Relaxed structures from a DFT study of an adatom of O on free-standing monolayer GeS (puckered)

They can include metastable forms and reference structures, such as a clean host or a free molecule. Learned potentials proposed many of the starting structures, and made any amorphous part.

A slab (Ge50OS50, charge +2), relaxed in r2SCAN+rVV10:
101
Lattice="17.6653 0 0 0 23.0312 0 0 0 19" pbc="T T F"
Ge 0.004 17.296 7.412
Ge 3.466 18.211 8.413
Ge 14.201 18.211 8.41
Ge 0 0.494 8.535
S 1.91 16.346 8.531
S 15.761 16.35 8.532
S 1.749 21.78 8.506
S 15.914 21.785 8.508
Ge 3.689 0.266 8.645
Ge 13.974 0.269 8.646
Ge 0 13.505 8.559
Ge 3.604 13.573 8.645
Ge 14.063 13.573 8.645
Ge 7.104 0.024 8.702
Ge 10.559 0.026 8.701
Ge 7.048 18.515 8.67
Ge 10.62 18.515 8.671
Ge 0 4.7 8.797
Ge 3.613 4.657 8.845
Ge 14.052 4.657 8.845
Ge 0 9.084 8.816
Ge 7.076 13.697 8.768
Ge 10.591 13.698 8.769
Ge 7.104 4.565 8.928
Ge 10.558 4.565 8.928
Ge 3.579 9.094 8.863
Ge 7.1 9.106 8.933
Ge 10.565 9.105 8.933
Ge 14.086 9.093 8.863
S 5.257 21.476 8.865
S 12.407 21.479 8.864
S 1.795 3.07 9.035
S 15.87 3.07 9.036
S 1.808 11.995 8.996
S 15.857 11.994 8.997
S 12.39 16.85 8.954
S 5.278 16.851 8.954
S 8.834 16.929 9.008
S 8.832 21.396 8.966
S 5.371 12.046 9.147
S 12.296 12.047 9.148
S 8.831 2.904 9.204
S 5.32 2.966 9.164
S 12.344 2.967 9.164
S 1.789 7.5 9.175
S 5.339 7.5 9.242
S 12.326 7.499 9.241
S 15.877 7.5 9.175
S 8.834 12.144 9.201
S 8.832 7.484 9.282
S 0.001 18.71 9.37
Ge 1.408 20.321 10.144
Ge 16.258 20.319 10.141
S 0.001 14.339 10.814
S 3.198 19.229 10.824
S 14.466 19.235 10.822
S -0.001 0.771 10.873
S 3.522 14.434 10.922
S 14.146 14.435 10.922
S 3.479 0.631 10.975
S 14.183 0.632 10.976
S 7.054 14.594 11.03
S 10.614 14.595 11.031
Ge 1.718 15.989 10.963
Ge 15.951 15.99 10.964
S 6.955 19.219 10.969
S 10.712 19.22 10.969
S 7.035 0.534 11.057
S 10.627 0.537 11.057
S 0 5.217 11.136
S 0 9.82 11.108
S 3.54 5.212 11.177
S 14.125 5.212 11.177
S 3.541 9.823 11.162
S 7.083 9.829 11.239
S 10.583 9.828 11.239
S 14.124 9.821 11.162
O -0.001 20.806 11.174
Ge 5.201 20.886 11.165
Ge 12.465 20.891 11.164
Ge 1.769 2.34 11.315
Ge 15.896 2.34 11.315
S 7.068 5.174 11.251
S 10.595 5.173 11.25
Ge 5.222 16.099 11.282
Ge 12.446 16.1 11.282
Ge 8.834 16.211 11.32
Ge 8.833 20.776 11.29
Ge 5.288 2.186 11.437
Ge 12.374 2.188 11.437
Ge 1.769 11.434 11.36
Ge 15.897 11.432 11.361
Ge 8.831 2.127 11.469
Ge 1.772 6.83 11.486
Ge 5.315 6.808 11.549
Ge 12.35 6.806 11.549
Ge 15.893 6.83 11.486
Ge 5.308 11.432 11.48
Ge 8.834 11.449 11.534
Ge 12.358 11.431 11.481
Ge 8.832 6.788 11.588

A slab (Ge50OS50, charge +2), relaxed in r2SCAN+rVV10:
101
Lattice="17.6653 0 0 0 23.0312 0 0 0 19" pbc="T T F"
Ge 0.014 18.159 7.597
Ge 3.536 18.268 7.728
Ge 3.56 13.618 7.837
Ge 0 13.659 7.834
Ge 7.016 18.423 7.827
Ge 10.53 18.397 7.796
Ge 7.063 13.628 7.865
Ge 10.576 13.696 7.888
Ge 14.105 13.692 7.86
S 1.848 16.579 7.921
Ge 14.121 18.39 7.928
S 15.846 16.653 7.961
S 12.305 16.771 7.963
Ge 7.172 0.03 8.091
Ge 17.536 0.012 8.092
Ge 3.579 0.101 8.06
Ge 7.104 4.518 8.095
Ge 10.608 4.517 8.112
Ge 0.007 4.614 8.121
Ge 3.572 4.565 8.082
Ge 14.084 4.591 8.11
Ge 3.541 9.175 8.074
Ge 7.087 9.181 8.099
Ge 10.6 9.17 8.108
Ge 14.123 9.162 8.095
Ge 17.655 9.163 8.071
S 5.301 16.757 8.121
S 8.762 16.792 8.066
S 1.739 21.467 8.094
Ge 10.749 22.96 8.247
S 5.323 12.024 8.28
S 1.756 12.069 8.261
S 8.85 12.094 8.336
S 12.348 12.14 8.338
S 15.865 12.131 8.307
S 5.322 21.494 8.256
S 5.32 2.928 8.431
S 1.765 7.574 8.39
S 5.318 7.585 8.392
S 8.845 7.574 8.416
S 12.36 7.575 8.432
S 15.887 7.563 8.415
S 8.914 21.418 8.396
Ge 14.245 22.959 8.437
S 8.858 2.91 8.477
S 12.372 2.942 8.51
S 1.781 2.992 8.46
S 15.875 3.025 8.456
S 12.488 21.355 8.644
S 16.033 21.463 8.977
S 17.65 18.695 9.892
Ge 1.591 20.179 9.944
S 3.541 14.414 10.101
S 0.003 14.501 10.097
S 7.061 14.467 10.13
S 10.592 14.603 10.142
S 14.094 14.605 10.131
S 14.108 18.688 10.241
S 10.536 18.883 10.152
S 3.523 19.078 10.155
S 7 19.072 10.167
Ge 1.793 16.087 10.286
Ge 15.915 16.127 10.281
Ge 12.374 16.248 10.263
S 3.532 0.622 10.392
S 7.089 0.603 10.425
S 0.007 0.928 10.391
S 0.013 5.3 10.424
S 3.557 5.295 10.382
S 7.073 5.262 10.392
S 10.594 5.279 10.411
S 14.124 5.297 10.422
S 3.527 9.878 10.372
S 7.079 9.871 10.402
S 10.606 9.886 10.406
S 14.127 9.895 10.389
S 17.653 9.89 10.364
Ge 5.274 16.017 10.438
Ge 8.78 16.128 10.382
S 10.625 0.653 10.535
Ge 5.304 20.746 10.531
Ge 1.766 11.504 10.615
Ge 5.302 11.489 10.634
Ge 8.851 20.537 10.643
S 14.138 0.812 10.658
Ge 5.329 2.212 10.734
Ge 1.795 6.908 10.705
Ge 5.327 6.888 10.702
Ge 8.826 6.868 10.725
Ge 12.345 6.884 10.745
Ge 15.898 6.901 10.731
Ge 8.831 11.49 10.683
Ge 12.361 11.499 10.679
Ge 15.896 11.502 10.65
Ge 8.834 2.229 10.788
Ge 1.923 2.38 10.773
Ge 12.306 2.35 10.845
Ge 15.847 2.503 10.788
Ge 12.446 20.228 10.811
O 1.082 21.223 11.249
Ge 17.001 21.724 11.403

A slab (Ge50OS50, charge +2), relaxed in r2SCAN+rVV10:
101
Lattice="17.6653 0 0 0 23.0312 0 0 0 19" pbc="T T F"
Ge 14.229 22.13 7.426
Ge 0.046 22.417 7.86
O 14.768 0.651 8.17
Ge 3.552 22.836 8.297
S 15.851 3.4 8.376
S 1.727 3.137 8.544
Ge 3.576 4.679 8.481
Ge 0.071 4.899 8.496
Ge 13.953 4.885 8.536
S 16.019 20.815 8.463
Ge 7.121 22.929 8.466
Ge 10.727 22.958 8.536
Ge 7.083 4.595 8.551
Ge 10.563 4.631 8.571
Ge 0.069 18.18 8.607
Ge 14.111 18.225 8.648
S 5.288 3.006 8.741
Ge 3.588 18.224 8.702
S 1.881 21.131 8.662
Ge 7.042 9.247 8.842
Ge 0.001 9.273 8.811
Ge 3.541 9.254 8.832
Ge 10.561 9.284 8.846
Ge 14.111 9.29 8.824
Ge 7.097 18.304 8.769
Ge 10.618 18.332 8.781
S 5.348 21.338 8.824
S 8.837 2.989 8.853
S 12.384 3.092 8.861
Ge 0.017 13.777 8.887
Ge 3.562 13.779 8.927
Ge 7.08 13.774 8.946
Ge 10.59 13.777 8.939
Ge 14.127 13.777 8.897
S 12.424 21.344 8.933
S 8.903 21.393 8.905
S 15.883 7.672 9.045
S 5.288 7.631 9.089
S 1.765 7.658 9.069
S 8.808 7.656 9.081
S 12.333 7.698 9.091
S 15.908 16.676 9.067
S 1.787 12.194 9.24
S 15.902 12.196 9.232
S 1.846 16.636 9.15
S 5.364 16.707 9.209
S 12.332 16.695 9.165
S 8.857 16.762 9.228
S 5.32 12.185 9.272
S 8.832 12.182 9.286
S 12.356 12.191 9.262
Ge 15.478 1.492 9.525
S 17.497 0.534 10
S 3.385 0.68 10.539
S 7.024 0.677 10.739
Ge 1.514 2.211 10.723
S 10.684 0.723 10.798
S 3.495 5.172 10.842
S 7.042 5.197 10.887
S 17.643 5.221 10.862
S 10.564 5.285 10.9
S 14.114 5.285 10.903
S 0.044 19.051 10.857
S 3.562 19.133 10.938
S 14.178 19.064 10.89
Ge 15.94 20.696 10.87
Ge 5.192 2.236 11.014
S 7.091 19.21 11.003
S 10.642 19.182 11.038
Ge 1.762 20.707 11.044
Ge 8.845 2.216 11.137
Ge 12.339 2.549 11.208
S 3.53 9.85 11.17
S 7.055 9.839 11.184
S -0.001 9.859 11.151
S 10.587 9.854 11.19
S 14.133 9.863 11.167
S 0.012 14.498 11.184
S 3.566 14.466 11.239
S 10.607 14.49 11.243
S 14.147 14.505 11.193
Ge 12.485 20.742 11.235
Ge 5.294 20.784 11.177
Ge 8.883 20.806 11.238
Ge 5.26 6.737 11.329
Ge 1.756 6.772 11.319
Ge 8.779 6.811 11.336
Ge 15.9 6.842 11.308
S 7.092 14.484 11.252
S 14.375 1.361 11.375
Ge 12.339 6.85 11.353
Ge 15.918 16.122 11.422
Ge 1.767 11.443 11.532
Ge 15.905 11.454 11.528
Ge 1.796 16.083 11.484
Ge 5.322 16.078 11.539
Ge 8.85 16.094 11.549
Ge 12.379 16.101 11.496
Ge 5.296 11.427 11.561
Ge 8.816 11.426 11.574
Ge 12.363 11.441 11.554

A slab (Ge50OS50, charge +2, net moment 2 μB), relaxed in r2SCAN+rVV10:
101
Lattice="17.6653 0 0 0 23.0312 0 0 0 19" pbc="T T F"
Ge 3.54 9.124 7.666
Ge 7.082 9.127 7.677
Ge 10.602 9.128 7.702
Ge 14.129 9.129 7.709
Ge 17.659 9.124 7.682
Ge 3.555 13.716 7.66
Ge 7.07 13.723 7.694
Ge 10.6 13.748 7.732
Ge 17.645 13.737 7.688
Ge 17.661 18.263 7.728
Ge 3.571 4.521 7.793
Ge 7.103 4.469 7.805
Ge 10.609 4.484 7.819
Ge 0.01 4.577 7.83
Ge 14.086 4.566 7.816
Ge 14.106 13.761 7.765
Ge 3.542 18.318 7.778
Ge 3.575 0.039 7.938
S 1.826 16.65 7.949
Ge 7.043 18.454 7.899
Ge 7.164 23.008 7.95
Ge 17.549 22.981 7.937
S 1.771 7.529 8.022
S 5.315 7.536 8.016
S 8.839 7.53 8.032
S 15.895 7.523 8.048
S 1.756 12.142 7.974
S 5.324 12.105 7.989
S 8.843 12.145 8.029
S 15.871 12.154 8.035
Ge 10.541 18.521 7.998
S 12.362 7.535 8.056
S 12.355 12.149 8.062
S 15.796 16.749 8.114
S 5.311 16.8 8.149
S 1.75 21.399 8.061
Ge 10.754 22.896 8.073
S 5.319 2.898 8.191
S 8.86 2.883 8.221
S 12.375 2.923 8.242
S 1.785 2.963 8.217
S 15.875 3.001 8.192
S 8.811 16.859 8.171
S 12.334 16.878 8.193
S 5.321 21.452 8.218
Ge 14.266 22.897 8.271
Ge 14.111 18.329 8.449
S 8.899 21.383 8.351
S 12.5 21.273 8.569
S 16.067 21.447 8.922
S 0.003 9.845 9.981
S 3.533 9.849 9.964
S 7.075 9.838 9.981
S 10.593 9.835 10.009
S 14.131 9.84 10.016
S 0.012 14.423 10.002
S 3.543 14.367 9.973
S 7.061 14.408 10.015
S 10.573 14.448 10.045
S 0.019 18.715 10.027
Ge 1.602 20.221 9.988
S 0.017 5.313 10.113
S 3.561 5.309 10.071
S 7.074 5.279 10.077
S 10.593 5.298 10.094
S 14.125 5.316 10.109
S 14.106 14.443 10.101
S 3.533 0.666 10.242
S 0.008 0.969 10.192
S 3.531 19.111 10.207
S 6.995 19.115 10.228
S 7.089 0.652 10.254
S 10.637 0.675 10.333
Ge 5.328 6.905 10.341
Ge 5.305 11.433 10.304
Ge 8.831 11.43 10.341
Ge 15.902 11.437 10.34
Ge 1.767 11.45 10.293
Ge 1.793 16.021 10.285
S 10.52 18.997 10.345
Ge 1.794 6.926 10.352
Ge 8.828 6.892 10.357
Ge 12.347 6.914 10.384
Ge 15.901 6.926 10.379
Ge 12.359 11.426 10.365
Ge 5.276 15.94 10.417
Ge 8.797 16.012 10.433
Ge 15.915 15.978 10.449
S 14.14 0.837 10.453
Ge 5.329 2.264 10.521
Ge 15.841 2.544 10.537
Ge 12.333 16.023 10.501
Ge 5.3 20.793 10.524
Ge 8.853 2.268 10.555
Ge 1.913 2.431 10.551
Ge 12.314 2.387 10.596
S 14.136 18.898 10.591
Ge 8.809 20.648 10.652
Ge 12.385 20.473 10.85
O 1.093 21.338 11.227
Ge 16.998 21.826 11.34

A slab (Ge50OS50), relaxed in r2SCAN+rVV10:
101
Lattice="17.6653 0 0 0 23.0312 0 0 0 19" pbc="T T F"
Ge 14.216 22.171 7.472
Ge 0.036 22.483 7.929
O 14.735 0.665 8.286
S 16.02 20.836 8.434
Ge 3.551 22.881 8.367
S 15.851 3.381 8.472
Ge 7.117 22.963 8.527
S 1.726 3.114 8.615
Ge 7.087 4.588 8.641
Ge 3.583 4.665 8.572
Ge 0.069 4.877 8.585
Ge 13.946 4.863 8.626
Ge 0.067 18.186 8.577
Ge 14.103 18.221 8.599
Ge 10.722 22.979 8.575
Ge 10.56 4.624 8.661
Ge 3.579 18.235 8.671
Ge 7.09 18.32 8.735
Ge 10.611 18.337 8.736
S 1.87 21.16 8.651
S 5.292 2.983 8.809
Ge 0.001 9.24 8.836
Ge 14.106 9.264 8.845
Ge 0.015 13.746 8.844
S 5.337 21.348 8.815
S 8.841 2.967 8.914
S 12.383 3.067 8.937
Ge 3.541 9.224 8.861
Ge 7.034 9.229 8.867
Ge 10.554 9.266 8.871
Ge 14.121 13.748 8.851
Ge 3.558 13.756 8.891
Ge 7.073 13.758 8.907
Ge 10.579 13.756 8.895
S 12.413 21.313 8.897
S 8.896 21.39 8.882
S 15.908 16.655 8.972
S 1.764 7.618 9.1
S 5.285 7.592 9.111
S 8.802 7.626 9.092
S 15.88 7.634 9.071
S 12.329 7.665 9.108
S 1.838 16.621 9.068
S 5.353 16.694 9.12
S 8.849 16.745 9.137
S 12.327 16.668 9.062
S 8.822 12.146 9.231
S 1.785 12.151 9.187
S 5.314 12.151 9.219
S 12.35 12.152 9.203
S 15.898 12.154 9.176
Ge 15.471 1.484 9.641
S 17.489 0.521 10.101
S 3.385 0.656 10.625
S 7.027 0.635 10.819
Ge 1.528 2.203 10.795
S 0.03 19.033 10.835
S 14.175 19.022 10.85
Ge 15.918 20.667 10.837
S 10.685 0.665 10.858
S 3.493 5.153 10.927
S 17.641 5.211 10.94
S 3.548 19.106 10.916
S 7.043 5.185 10.974
S 10.559 5.281 10.983
S 14.109 5.278 10.978
S 10.644 19.146 11.001
S 7.083 19.174 10.978
Ge 1.754 20.688 11.024
Ge 5.207 2.218 11.077
S 0.007 14.477 11.129
S 14.143 14.489 11.133
Ge 8.852 2.19 11.194
S 3.527 9.841 11.183
S 7.05 9.832 11.197
S 17.661 9.849 11.158
S 10.581 9.851 11.202
S 14.129 9.855 11.172
S 3.56 14.455 11.191
S 7.084 14.479 11.203
S 10.6 14.479 11.187
Ge 12.486 20.717 11.197
Ge 5.291 20.762 11.156
Ge 8.882 20.786 11.207
Ge 12.297 2.518 11.271
Ge 15.895 6.848 11.335
Ge 15.913 16.116 11.324
Ge 5.262 6.747 11.359
Ge 1.761 6.777 11.354
Ge 8.774 6.832 11.354
Ge 12.329 6.869 11.377
Ge 1.789 16.079 11.398
Ge 5.316 16.089 11.446
Ge 12.373 16.106 11.391
S 14.364 1.375 11.489
Ge 5.295 11.446 11.515
Ge 8.808 11.448 11.528
Ge 1.765 11.454 11.484
Ge 12.356 11.459 11.502
Ge 15.901 11.466 11.477
Ge 8.845 16.107 11.454

A slab (Ge50OS50), relaxed in r2SCAN+rVV10:
101
Lattice="17.6653 0 0 0 23.0312 0 0 0 19" pbc="T T F"
Ge 17.573 18.207 7.747
Ge 0.001 13.744 7.837
Ge 3.542 13.703 7.817
Ge 7.101 4.51 7.948
Ge 0.003 4.604 7.926
Ge 3.577 4.569 7.915
Ge 14.095 4.594 7.937
Ge 3.545 9.143 7.852
Ge 7.082 9.151 7.866
Ge 10.589 9.168 7.881
Ge 14.119 9.17 7.872
Ge 17.658 9.154 7.851
Ge 7.046 13.736 7.854
Ge 10.566 13.794 7.886
Ge 14.097 13.793 7.875
Ge 3.532 18.349 7.907
Ge 3.594 0.046 7.993
Ge 10.621 4.524 7.958
Ge 7.052 18.439 7.97
Ge 10.577 18.391 7.967
Ge 7.177 23.021 7.995
Ge 17.577 0.045 8.053
S 1.766 12.115 8.118
S 5.302 12.1 8.131
S 15.877 12.172 8.147
S 15.837 16.648 8.118
S 1.798 16.715 8.12
Ge 14.093 18.414 8.071
S 1.766 21.424 8.106
Ge 10.738 22.949 8.092
S 1.79 3.001 8.247
S 15.88 3.021 8.245
S 1.766 7.547 8.166
S 5.317 7.543 8.171
S 8.84 7.543 8.192
S 12.355 7.569 8.199
S 15.888 7.556 8.185
S 8.812 12.152 8.163
S 12.334 12.179 8.179
S 12.307 16.744 8.182
S 5.281 16.809 8.241
S 8.77 16.799 8.221
S 5.338 21.444 8.245
Ge 14.241 22.927 8.226
S 5.314 2.921 8.272
S 8.865 2.912 8.301
S 12.387 2.942 8.314
S 8.907 21.387 8.33
S 12.469 21.336 8.482
S 16.052 21.431 8.728
Ge 1.657 20.292 10.039
S 17.657 9.864 10.146
S 0.015 14.411 10.139
S 3.534 14.38 10.124
S 0.014 18.772 10.084
S 0.01 5.302 10.221
S 3.554 5.299 10.202
S 7.075 5.263 10.225
S 10.605 5.287 10.239
S 14.127 5.316 10.233
S 3.53 9.837 10.151
S 7.066 9.848 10.167
S 10.586 9.875 10.179
S 14.124 9.884 10.166
S 7.03 14.424 10.164
S 10.554 14.465 10.181
S 14.105 14.468 10.182
S 3.514 0.647 10.284
S 7.094 0.645 10.303
S 0.009 0.892 10.307
S 10.57 18.984 10.29
S 7.032 19.126 10.28
S 3.555 19.158 10.319
S 10.642 0.663 10.377
Ge 5.295 11.445 10.446
Ge 1.769 11.457 10.432
Ge 15.896 11.486 10.45
Ge 1.779 15.987 10.442
Ge 15.895 16.041 10.436
S 14.152 18.841 10.354
S 14.171 0.765 10.453
Ge 1.785 6.911 10.482
Ge 5.324 6.897 10.486
Ge 8.833 6.885 10.504
Ge 12.355 6.917 10.515
Ge 15.901 6.919 10.502
Ge 8.815 11.475 10.47
Ge 12.349 11.49 10.476
Ge 5.267 15.981 10.514
Ge 8.791 16.047 10.507
Ge 12.34 16.117 10.487
Ge 5.373 20.838 10.55
Ge 5.311 2.245 10.58
Ge 8.868 2.262 10.617
Ge 12.366 2.328 10.65
Ge 1.828 2.394 10.569
Ge 15.893 2.456 10.583
Ge 8.898 20.649 10.62
Ge 12.502 20.427 10.739
Ge 16.678 20.841 11.114
O 0.871 21.258 11.253

A slab (Ge50OS50, charge +1, net moment 1 μB), relaxed in r2SCAN+rVV10:
101
Lattice="17.6653 0 0 0 23.0312 0 0 0 19" pbc="T T F"
Ge 17.658 18.16 7.657
Ge 3.564 13.648 7.776
Ge 0.003 13.699 7.797
Ge 7.061 13.661 7.802
Ge 10.576 13.73 7.84
Ge 14.106 13.739 7.834
Ge 3.534 18.271 7.759
Ge 3.543 9.144 7.925
Ge 7.085 9.148 7.943
Ge 17.657 9.144 7.93
S 1.847 16.588 7.947
Ge 7.033 18.421 7.863
Ge 10.552 18.398 7.871
Ge 7.171 0.013 8.018
Ge 3.58 0.076 7.996
Ge 7.102 4.524 8.007
Ge 10.607 4.528 8.021
Ge 0.007 4.616 8.028
Ge 3.571 4.568 7.993
Ge 14.082 4.602 8.017
Ge 14.124 9.15 7.955
Ge 10.598 9.15 7.959
S 15.84 16.651 8.037
Ge 14.122 18.393 8.029
Ge 17.533 23.018 8.009
S 5.323 12.034 8.143
S 1.763 12.082 8.135
S 5.303 16.765 8.135
S 8.773 16.793 8.11
S 12.314 16.774 8.06
S 1.744 21.444 8.062
S 8.842 12.101 8.196
S 12.348 12.148 8.214
S 15.871 12.143 8.186
S 5.322 21.473 8.217
Ge 10.75 22.946 8.163
S 5.318 2.93 8.333
S 15.872 3.031 8.35
S 1.764 7.545 8.26
S 5.316 7.546 8.258
S 8.846 7.542 8.279
S 15.888 7.543 8.285
S 12.362 7.556 8.299
S 8.908 21.405 8.35
S 8.858 2.917 8.373
S 12.373 2.948 8.401
S 1.781 2.992 8.363
Ge 14.25 22.938 8.354
S 12.484 21.346 8.599
S 16.049 21.456 8.945
S 0.004 18.699 9.942
Ge 1.592 20.194 9.939
S 0.02 14.443 10.08
S 3.551 14.367 10.061
S 7.053 14.419 10.091
S 10.577 14.519 10.117
S 14.101 14.526 10.129
S 3.532 9.858 10.218
S 7.078 9.851 10.241
S 14.128 9.888 10.244
S 17.657 9.878 10.217
S 10.533 18.923 10.209
S 3.525 19.097 10.175
S 7.003 19.087 10.189
S 3.531 0.633 10.316
S 7.088 0.622 10.342
S 0.004 0.942 10.288
S 0.012 5.304 10.322
S 3.555 5.295 10.284
S 7.073 5.263 10.295
S 10.596 5.284 10.311
S 14.123 5.305 10.32
S 10.601 9.875 10.253
Ge 1.803 16.035 10.304
S 14.125 18.759 10.319
S 10.625 0.667 10.444
Ge 5.276 15.969 10.431
Ge 8.783 16.064 10.411
Ge 15.918 16.067 10.355
Ge 12.36 16.164 10.361
Ge 1.773 11.487 10.471
Ge 5.305 11.467 10.481
Ge 8.825 11.476 10.526
Ge 12.356 11.491 10.533
Ge 15.9 11.495 10.508
Ge 5.312 20.767 10.502
S 14.137 0.822 10.563
Ge 5.328 2.23 10.636
Ge 1.794 6.917 10.579
Ge 5.327 6.897 10.575
Ge 8.826 6.883 10.594
Ge 12.344 6.903 10.616
Ge 15.898 6.916 10.604
Ge 8.851 20.583 10.614
Ge 8.838 2.249 10.685
Ge 1.916 2.39 10.673
Ge 12.307 2.364 10.736
Ge 15.844 2.515 10.679
Ge 12.453 20.297 10.801
O 1.077 21.266 11.22
Ge 16.986 21.756 11.343

A slab (Ge50OS50, charge +1, net moment 1 μB), relaxed in r2SCAN+rVV10:
101
Lattice="17.6653 0 0 0 23.0312 0 0 0 19" pbc="T T F"
Ge 17.586 18.225 7.736
Ge 0.005 13.723 7.816
Ge 3.544 13.689 7.801
Ge 7.049 13.717 7.836
Ge 14.105 13.762 7.85
Ge 0.013 4.591 7.939
Ge 3.582 4.564 7.933
Ge 14.103 4.572 7.945
Ge -0.002 9.148 7.873
Ge 3.547 9.144 7.874
Ge 7.084 9.151 7.89
Ge 10.594 9.157 7.903
Ge 14.126 9.156 7.894
Ge 10.569 13.763 7.86
Ge 3.538 18.353 7.883
Ge 7.181 0 8.026
Ge 3.604 0.069 8.015
Ge 7.103 4.504 7.963
Ge 10.622 4.508 7.968
Ge 7.044 18.449 7.953
Ge 10.564 18.4 7.952
Ge 17.584 0.06 8.089
S 1.765 12.105 8.134
S 5.306 12.089 8.145
S 1.798 16.721 8.103
S 15.834 16.669 8.105
Ge 14.095 18.4 8.051
S 1.773 21.443 8.119
Ge 10.74 22.944 8.135
S 1.769 7.549 8.197
S 5.321 7.549 8.203
S 8.845 7.546 8.224
S 12.361 7.566 8.233
S 15.891 7.555 8.218
S 8.822 12.14 8.185
S 12.341 12.169 8.197
S 15.877 12.16 8.167
S 5.285 16.811 8.225
S 8.771 16.811 8.202
S 12.307 16.766 8.157
S 5.32 2.918 8.306
S 8.868 2.908 8.338
S 1.795 2.995 8.282
S 15.888 3.009 8.283
S 5.344 21.459 8.268
Ge 14.241 22.925 8.266
S 12.389 2.935 8.354
S 8.913 21.396 8.376
S 12.472 21.345 8.559
S 16.05 21.443 8.753
Ge 1.669 20.285 10.036
S 0.009 14.426 10.116
S 3.535 14.386 10.106
S 7.038 14.43 10.143
S 0.018 18.771 10.083
S 0.014 5.298 10.237
S 3.559 5.299 10.223
S 7.08 5.264 10.243
S 14.132 5.307 10.24
S 3.532 9.845 10.174
S 7.072 9.854 10.192
S 10.594 9.875 10.2
S 14.126 9.883 10.187
S 17.658 9.866 10.168
S 10.565 14.49 10.155
S 14.104 14.489 10.155
S 7.1 0.648 10.338
S 3.521 0.652 10.317
S 10.609 5.283 10.251
S 14.161 18.842 10.33
S 10.567 18.962 10.282
S 3.565 19.149 10.308
S 7.032 19.117 10.274
S 10.647 0.675 10.413
S 0.015 0.894 10.352
Ge 1.784 15.995 10.427
Ge 15.9 16.044 10.421
S 14.176 0.777 10.489
Ge 1.79 6.906 10.517
Ge 5.327 6.895 10.521
Ge 8.836 6.877 10.539
Ge 12.361 6.898 10.549
Ge 15.906 6.904 10.535
Ge 1.771 11.461 10.458
Ge 5.297 11.453 10.47
Ge 8.82 11.471 10.502
Ge 12.354 11.48 10.505
Ge 15.901 11.479 10.48
Ge 5.269 15.984 10.502
Ge 8.787 16.054 10.49
Ge 12.345 16.117 10.459
Ge 5.316 2.25 10.62
Ge 1.839 2.397 10.61
Ge 15.905 2.46 10.622
Ge 5.371 20.83 10.57
Ge 8.864 2.266 10.657
Ge 12.371 2.331 10.688
Ge 8.889 20.623 10.658
Ge 12.487 20.376 10.793
Ge 16.717 20.84 11.153
O 0.896 21.248 11.264

A slab (Ge50OS50, charge +1, net moment 1 μB), relaxed in r2SCAN+rVV10:
101
Lattice="17.6653 0 0 0 23.0312 0 0 0 19" pbc="T T F"
Ge 14.226 22.142 7.454
Ge 0.043 22.446 7.906
O 14.756 0.649 8.235
Ge 3.551 22.852 8.346
S 16.022 20.816 8.45
S 15.852 3.382 8.455
Ge 7.119 22.939 8.509
S 1.728 3.111 8.613
Ge 7.084 4.574 8.631
Ge 10.562 4.611 8.648
Ge 3.58 4.657 8.563
Ge 0.073 4.877 8.579
Ge 13.949 4.862 8.614
Ge 0.073 18.17 8.571
Ge 14.11 18.212 8.599
Ge 10.726 22.96 8.567
Ge 3.584 18.214 8.665
Ge 7.093 18.295 8.728
Ge 10.616 18.319 8.733
S 1.877 21.136 8.658
S 5.29 2.978 8.809
Ge 0.004 9.232 8.839
Ge 14.11 9.252 8.848
Ge 0.018 13.736 8.843
Ge 14.127 13.737 8.85
S 5.344 21.333 8.82
S 8.839 2.962 8.916
S 12.384 3.064 8.926
Ge 3.542 9.214 8.864
Ge 7.039 9.212 8.87
Ge 10.558 9.25 8.872
Ge 3.561 13.742 8.889
Ge 7.077 13.739 8.904
Ge 10.587 13.739 8.892
S 12.418 21.317 8.916
S 8.899 21.382 8.894
S 15.909 16.651 8.989
S 1.767 7.614 9.114
S 5.288 7.589 9.129
S 8.806 7.618 9.113
S 15.883 7.63 9.083
S 12.332 7.659 9.125
S 1.844 16.61 9.082
S 5.36 16.683 9.137
S 12.331 16.667 9.082
S 1.787 12.148 9.203
S 5.319 12.143 9.236
S 8.829 12.14 9.246
S 12.355 12.147 9.218
S 15.902 12.15 9.191
S 8.854 16.737 9.151
Ge 15.472 1.473 9.599
S 17.491 0.511 10.067
S 3.385 0.644 10.603
S 7.025 0.631 10.797
S 10.685 0.67 10.845
Ge 1.521 2.183 10.787
S 0.039 19.017 10.83
S 3.495 5.145 10.922
S 17.643 5.199 10.939
S 14.176 19.019 10.852
S 3.557 19.094 10.911
Ge 15.931 20.655 10.853
S 7.044 5.173 10.965
S 10.563 5.265 10.974
S 14.112 5.262 10.974
S 10.643 19.138 10.999
S 7.089 19.166 10.971
Ge 1.759 20.672 11.031
Ge 5.199 2.2 11.076
S 0.01 14.473 11.131
S 14.146 14.483 11.134
Ge 8.848 2.174 11.194
S -0.001 9.845 11.165
S 3.531 9.838 11.189
S 7.056 9.827 11.201
S 10.586 9.845 11.204
S 14.132 9.85 11.178
S 3.566 14.445 11.191
S 7.091 14.467 11.2
S 10.606 14.472 11.186
Ge 5.294 20.745 11.162
Ge 12.485 20.701 11.211
Ge 8.883 20.766 11.217
Ge 12.317 2.51 11.264
Ge 15.897 6.831 11.35
Ge 15.917 16.107 11.343
S 14.366 1.337 11.446
Ge 5.263 6.726 11.376
Ge 1.76 6.76 11.369
Ge 8.778 6.806 11.374
Ge 12.335 6.843 11.393
Ge 1.794 16.066 11.414
Ge 12.379 16.09 11.412
Ge 1.767 11.444 11.505
Ge 5.297 11.432 11.535
Ge 8.815 11.432 11.546
Ge 12.362 11.446 11.521
Ge 15.904 11.455 11.496
Ge 5.32 16.068 11.465
Ge 8.85 16.086 11.47
